Relaxed structures: I41/amd Sn(100) on R-3m B13C2(0001)

3 cells of Sn(100) on 2 of B13C2(0001), with [010] along [11-20]; the film is strained by +2.3% and −3.3% in the plane and +1.3% along its normal. The learned potential PET-MAD placed the film on the substrate, for up to three pairs of terminations. DFT then relaxed up to 6 Å on each side of the interface, with the rest of the substrate held and the rest of the film rigid, and the same atoms of each slab alone.

The interface (B78C12Sn24), relaxed in r2SCAN+rVV10:
114
Lattice="5.6441 0 0 0 9.7759 0 0 0 35.84" pbc="T T F"
B 3.818 4.305 6.968
B 0.996 9.193 6.968
B 4.588 2.873 7.432
B 5.449 4.368 7.427
B 1.766 7.761 7.432
B 2.627 9.256 7.427
B 0.608 2.909 7.493
B 3.43 7.797 7.493
C 5.623 0.011 7.952
C 2.801 4.899 7.952
B 5.523 1.576 8.305
B 1.394 4.205 8.308
B 2.701 6.464 8.305
B 4.216 9.093 8.308
B 4.093 4.153 8.673
B 1.271 9.041 8.673
B 1.381 2.46 8.937
B 4.203 7.348 8.937
B 2.794 0.115 9.093
B 4.121 2.409 9.094
B 5.616 5.003 9.093
B 1.299 7.297 9.094
C 2.718 1.69 9.336
C 5.54 6.577 9.336
B 5.609 2.196 10.056
B 0.902 3.821 10.057
B 2.787 7.084 10.056
B 3.724 8.709 10.057
B 4.749 3.775 10.159
B 1.927 8.663 10.159
B 2.723 1.7 10.779
B 5.545 6.588 10.779
B 0 1.031 11.404
B 1.929 4.372 11.404
B 3.715 4.372 11.404
B 2.822 5.919 11.404
B 0.893 9.26 11.404
B 4.751 9.26 11.404
C 2.822 1.629 12.196
C 0 6.517 12.196
B 1.454 0.84 12.472
B 4.19 0.84 12.472
B 2.822 3.209 12.472
B 1.368 5.728 12.472
B 4.276 5.728 12.472
B 0 8.097 12.472
B 0 1.679 13.073
B 1.368 4.048 13.073
B 4.276 4.048 13.073
B 2.822 6.567 13.073
B 1.454 8.936 13.073
B 4.19 8.936 13.073
C 0 3.259 13.349
C 2.822 8.147 13.349
B 0.9 0.523 14.148
B 4.735 0.526 14.148
B 2.819 3.848 14.14
B 1.913 5.415 14.149
B 3.722 5.412 14.149
B 5.642 8.735 14.143
B 5.64 3.277 14.771
B 2.818 8.162 14.772
B 2.82 2.679 15.427
B 5.641 7.568 15.437
B 1.9 1.1 15.459
B 3.741 1.098 15.46
B 0.918 5.987 15.464
B 4.722 5.988 15.464
C 5.641 3.277 16.217
C 2.819 8.164 16.22
B 1.362 2.49 16.489
B 4.276 2.489 16.49
B 5.641 4.843 16.536
B 1.453 7.376 16.499
B 4.183 7.375 16.498
B 2.819 9.732 16.534
B 2.819 3.36 17.086
B 5.639 8.243 17.1
B 1.34 0.786 17.155
B 4.298 0.786 17.158
B 1.472 5.671 17.16
B 4.163 5.669 17.159
C 5.641 0.008 17.477
C 2.817 4.895 17.471
B 2.819 0.703 18.122
B 1.93 2.173 18.111
B 3.706 2.174 18.112
B 5.64 5.581 18.132
B 0.882 7.051 18.125
B 4.752 7.05 18.124
Sn 5.642 2.299 19.613
Sn 2.819 7.175 19.612
Sn 2.818 4.173 19.706
Sn 5.642 9.09 19.733
Sn 2.821 0.147 20.301
Sn 5.64 5.057 20.349
Sn 0.002 2.4 22.743
Sn 2.824 7.144 22.744
Sn 2.824 3.859 22.844
Sn 0.003 8.928 22.871
Sn 2.825 0.735 23.003
Sn 0.003 5.853 23.029
Sn 2.825 0.731 25.884
Sn 0.002 1.985 25.886
Sn 2.825 3.989 25.884
Sn 0.002 5.244 25.886
Sn 2.825 7.248 25.884
Sn 0.002 8.502 25.886
Sn 2.826 0.43 28.855
Sn 0.004 2.291 28.855
Sn 2.826 3.689 28.855
Sn 0.004 5.55 28.855
Sn 2.826 6.947 28.855
Sn 0.004 8.808 28.855

The strained slab of I41/amd Sn(100) alone (Sn24), relaxed in r2SCAN+rVV10:
24
Lattice="5.6441 0 0 0 9.7759 0 0 0 22.4" pbc="T T F"
Sn 2.834 0.854 6.82
Sn 0.012 2.343 6.821
Sn 2.834 4.113 6.82
Sn 0.012 5.602 6.824
Sn 2.834 7.371 6.822
Sn 0.012 8.859 6.822
Sn 2.834 0.712 9.713
Sn 0.012 2.486 9.714
Sn 2.834 3.971 9.713
Sn 0.012 5.744 9.715
Sn 2.834 7.229 9.713
Sn 0.012 9.003 9.715
Sn 2.836 0.971 12.678
Sn 0.013 2.226 12.679
Sn 2.836 4.23 12.678
Sn 0.013 5.484 12.679
Sn 2.836 7.488 12.678
Sn 0.013 8.743 12.679
Sn 2.838 0.671 15.649
Sn 0.015 2.531 15.649
Sn 2.838 3.929 15.649
Sn 0.015 5.79 15.649
Sn 2.838 7.188 15.649
Sn 0.015 9.049 15.649

The interface (B78C12Sn24), relaxed in r2SCAN+rVV10:
114
Lattice="5.6441 0 0 0 9.7759 0 0 0 35.84" pbc="T T F"
B 0.816 2.796 7.057
B 4.83 2.797 7.058
B 0.001 4.207 7.069
B 2.007 7.685 7.058
B 3.638 7.684 7.057
B 2.823 9.095 7.069
C 5.644 0.007 7.856
C 2.821 4.895 7.856
B 0.001 1.542 7.964
B 1.492 4.125 7.968
B 4.153 4.125 7.971
B 2.823 6.43 7.964
B 1.331 9.014 7.971
B 4.314 9.013 7.968
B 2.821 0.084 8.609
B 1.478 2.41 8.596
B 4.166 2.413 8.597
B 5.643 4.972 8.609
B 1.344 7.301 8.597
B 4.3 7.298 8.596
C 2.823 1.639 8.923
C 0.001 6.527 8.923
B 0 2.2 9.653
B 0.917 3.79 9.657
B 4.726 3.792 9.656
B 2.822 7.088 9.653
B 1.904 8.679 9.656
B 3.739 8.678 9.657
B 2.822 1.654 10.365
B 0 6.542 10.365
B 0 1.054 10.974
B 1.911 4.362 10.976
B 3.735 4.363 10.973
B 2.822 5.942 10.974
B 4.733 9.25 10.976
B 0.913 9.251 10.973
C 2.822 1.629 11.781
C 0 6.517 11.781
B 1.454 0.84 12.057
B 4.19 0.84 12.057
B 2.822 3.209 12.057
B 1.368 5.728 12.057
B 4.276 5.728 12.057
B 0 8.097 12.057
B 0 1.679 12.658
B 1.368 4.048 12.658
B 4.276 4.048 12.658
B 2.822 6.567 12.658
B 1.454 8.936 12.658
B 4.19 8.936 12.658
C 0 3.259 12.934
C 2.822 8.147 12.934
B 0.897 0.519 13.734
B 4.735 0.511 13.733
B 2.825 3.849 13.711
B 1.915 5.413 13.739
B 3.73 5.419 13.737
B 0.003 8.729 13.737
B 5.64 3.295 14.343
B 2.82 8.175 14.368
B 2.825 2.631 14.939
B 1.887 1.097 15.048
B 3.74 1.081 15.045
B 4.733 6.022 15.043
B 0.918 6.004 15.058
B 0.017 7.595 15.067
C 5.634 3.286 15.778
C 2.823 8.186 15.831
B 1.34 2.489 16.045
B 4.301 2.457 16.033
B 5.63 4.845 16.105
B 1.474 7.366 16.13
B 4.191 7.4 16.117
B 2.804 9.755 16.167
B 2.828 3.381 16.497
B 1.312 0.841 16.746
B 4.152 5.689 16.714
B 4.296 0.81 16.753
B 1.472 5.643 16.752
B 0.03 8.245 16.757
C 2.83 4.875 17.049
C 5.642 0.035 17.231
B 2.787 0.79 17.739
B 3.702 2.25 17.67
B 1.965 2.287 17.659
B 5.605 5.519 17.7
B 0.878 6.973 17.732
B 4.801 7.024 17.707
B 2.943 3.793 18.197
B 5.629 9.764 18.777
Sn 4.533 4.875 19.757
Sn 4.451 8.054 19.841
Sn 2.028 0.065 19.873
Sn 4.665 1.757 19.901
Sn 1.435 3.442 19.936
Sn 1.766 6.782 19.878
Sn 1.819 3.14 22.847
Sn 4.574 5.075 22.79
Sn 1.762 6.409 22.83
Sn 4.616 8.346 22.789
Sn 1.8 9.666 22.804
Sn 4.632 1.829 22.851
Sn 1.781 0.245 25.768
Sn 4.603 1.5 25.77
Sn 1.781 3.504 25.768
Sn 4.603 4.759 25.77
Sn 1.781 6.763 25.768
Sn 4.603 8.017 25.77
Sn 4.605 1.806 28.739
Sn 1.783 3.204 28.739
Sn 4.605 5.064 28.739
Sn 1.783 6.462 28.739
Sn 4.605 8.323 28.739
Sn 1.783 9.721 28.739

The interface (B78C12Sn24), relaxed in r2SCAN+rVV10:
114
Lattice="5.6441 0 0 0 9.7759 0 0 0 35.84" pbc="T T F"
C 2.825 4.881 7.013
C 0.003 9.769 7.013
B 0.002 1.476 7.333
B 1.543 4.139 7.334
B 4.11 4.137 7.325
B 2.825 6.364 7.333
B 1.288 9.025 7.325
B 4.365 9.027 7.334
B 2.824 0.022 7.79
C 2.826 1.62 7.807
B 1.439 2.423 7.794
B 4.212 2.425 7.787
B 0.002 4.91 7.79
C 0.004 6.508 7.807
B 1.39 7.313 7.787
B 4.261 7.311 7.794
B 5.643 2.237 8.845
B 0.88 3.76 8.845
B 4.763 3.76 8.844
B 2.821 7.126 8.845
B 1.941 8.648 8.844
B 3.702 8.648 8.845
B 2.814 1.642 9.277
B 5.636 6.53 9.277
B 0.001 1.02 10.076
B 1.938 4.378 10.075
B 3.711 4.378 10.074
B 2.823 5.908 10.076
B 0.889 9.266 10.074
B 4.76 9.266 10.075
C 2.821 1.63 10.743
C 5.643 6.518 10.743
B 1.454 0.84 11.118
B 4.19 0.84 11.118
B 2.822 3.209 11.118
B 1.368 5.728 11.118
B 4.276 5.728 11.118
B 0 8.097 11.118
B 0 1.679 11.719
B 1.368 4.048 11.719
B 4.276 4.048 11.719
B 2.822 6.567 11.719
B 1.454 8.936 11.719
B 4.19 8.936 11.719
C 0 3.259 11.995
C 2.822 8.147 11.995
B 0.893 0.515 12.787
B 4.751 0.515 12.787
B 2.822 3.857 12.787
B 1.929 5.403 12.787
B 3.715 5.403 12.787
B 0 8.745 12.787
B 0 3.259 13.431
B 2.822 8.147 13.431
B 1.893 1.09 14.113
B 3.741 1.114 14.09
B 2.821 2.671 14.072
B 0.917 6 14.083
B 4.718 5.975 14.105
B 5.643 7.557 14.062
C 0.029 3.284 14.874
C 2.853 8.174 14.875
B 1.38 2.45 15.136
B 4.309 2.481 15.14
B 4.206 7.333 15.127
B 1.486 7.37 15.128
B 5.641 4.868 15.161
B 2.817 9.761 15.17
B 2.865 3.309 15.732
B 0.041 8.194 15.719
B 4.291 0.825 15.779
B 1.472 5.705 15.764
B 1.34 0.793 15.866
B 4.173 5.671 15.854
C 2.804 4.879 16.225
C 5.616 9.764 16.236
B 2.862 0.679 16.838
B 1.992 2.2 16.818
B 3.82 2.2 16.826
B 0.049 5.544 16.826
B 0.985 7.079 16.8
B 4.826 7.066 16.803
B 1.985 4.122 17.23
B 4.805 8.961 17.216
B 2.975 9.154 17.85
B 4.962 2.811 18.027
B 1.064 2.92 18.046
B 0.259 4.381 18.018
B 2.128 7.628 18.009
B 3.878 7.772 18.009
Sn 1.676 5.95 19.684
Sn 4.29 4.494 19.843
Sn 4.652 1.214 19.861
Sn 1.602 9.231 19.917
Sn 1.899 2.403 20.144
Sn 4.699 7.773 20.155
Sn 4.552 4.172 22.82
Sn 1.659 6.203 22.776
Sn 4.653 0.992 22.859
Sn 1.713 3.03 22.938
Sn 1.837 9.407 22.891
Sn 4.463 7.388 22.98
Sn 4.559 1.326 25.843
Sn 1.737 2.581 25.844
Sn 4.559 4.585 25.843
Sn 1.737 5.839 25.844
Sn 4.559 7.843 25.843
Sn 1.737 9.098 25.844
Sn 4.561 1.026 28.814
Sn 1.739 2.886 28.814
Sn 4.561 4.284 28.814
Sn 1.739 6.145 28.814
Sn 4.561 7.543 28.814
Sn 1.739 9.404 28.814
